Relaxed crystal structures

Ta2Ru6B (Fm-3m), relaxed in r2SCAN:
{"group": "Fm-3m", "cell": {"a": 7.896}, "sites": [["Ta", "8c", 0.25, 0.25, 0.25], ["Ru", "24e", 0.2596, 0, 0], ["B", "4a", 0, 0, 0]]}

TaRuAs (Pnma), relaxed in r2SCAN:
{"group": "Pnma", "cell": {"a": 6.41, "b": 3.864, "c": 7.341}, "sites": [["Ta", "4c", 0.0247, 0.25, 0.1761], ["Ru", "4c", 0.1442, 0.25, 0.5631], ["As", "4c", 0.2629, 0.25, 0.8767]]}

Ta2Ru3Pd3 (Pmmm), relaxed in r2SCAN:
{"group": "Pmmm", "cell": {"a": 3.892, "b": 3.999, "c": 7.588}, "sites": [["Ta", "2q", 0, 0, 0.2439], ["Ru", "1b", 0.5, 0, 0], ["Ru", "1d", 0.5, 0, 0.5], ["Ru", "1e", 0, 0.5, 0], ["Pd", "1g", 0, 0.5, 0.5], ["Pd", "2t", 0.5, 0.5, 0.2496]]}

Ta2Ru3Pd3 (Pmmm), relaxed in PBEsol:
{"group": "Pmmm", "cell": {"a": 3.871, "b": 3.969, "c": 7.571}, "sites": [["Ta", "2q", 0, 0, 0.2444], ["Ru", "1b", 0.5, 0, 0], ["Ru", "1d", 0.5, 0, 0.5], ["Ru", "1e", 0, 0.5, 0], ["Pd", "1g", 0, 0.5, 0.5], ["Pd", "2t", 0.5, 0.5, 0.2496]]}

ZrTaRu2 (P4/mmm), relaxed in r2SCAN:
{"group": "P4/mmm", "cell": {"a": 3.148, "c": 6.665}, "sites": [["Zr", "1a", 0, 0, 0], ["Ta", "1b", 0, 0, 0.5], ["Ru", "2h", 0.5, 0.5, 0.267]]}

YTaRu2 (P4/mmm), relaxed in r2SCAN:
{"group": "P4/mmm", "cell": {"a": 3.217, "c": 6.793}, "sites": [["Y", "1a", 0, 0, 0], ["Ta", "1b", 0, 0, 0.5], ["Ru", "2h", 0.5, 0.5, 0.2817]]}

TaRu (P4/mmm), relaxed in r2SCAN:
{"group": "P4/mmm", "cell": {"a": 3.042, "c": 3.392}, "sites": [["Ta", "1a", 0, 0, 0], ["Ru", "1d", 0.5, 0.5, 0.5]]}
